Relaxed structures from a DFT study of the gas-phase ligand exchange InCp + AlH3 → InH + AlH2Cp

They can include metastable forms and fragments. Learned potentials proposed many of the starting structures.

A free molecule (1 H and 1 In atoms, singlet), relaxed in ωB97X-D3(BJ):
2
pbc="F F F"
In 0.684 -0.491 0.37
H -0.684 0.491 -0.37

An intermediate (1 Al, 5 C, 8 H and 1 In atoms, singlet), relaxed in ωB97X-D3(BJ):
15
pbc="F F F"
In -0.604 -1.03 2.469
C 0.387 0.06 -1.508
H 1.235 0.068 -2.196
C 0.156 1.042 -0.466
H 0.497 2.083 -0.527
C -1.097 0.658 0.171
H -1.633 1.263 0.907
C -1.529 -0.535 -0.41
H -2.432 -1.087 -0.136
C -0.606 -0.903 -1.437
H -0.663 -1.809 -2.042
Al 1.448 0.253 0.938
H 1.009 -1.343 1.065
H 0.849 0.683 2.443
H 2.983 0.596 0.73
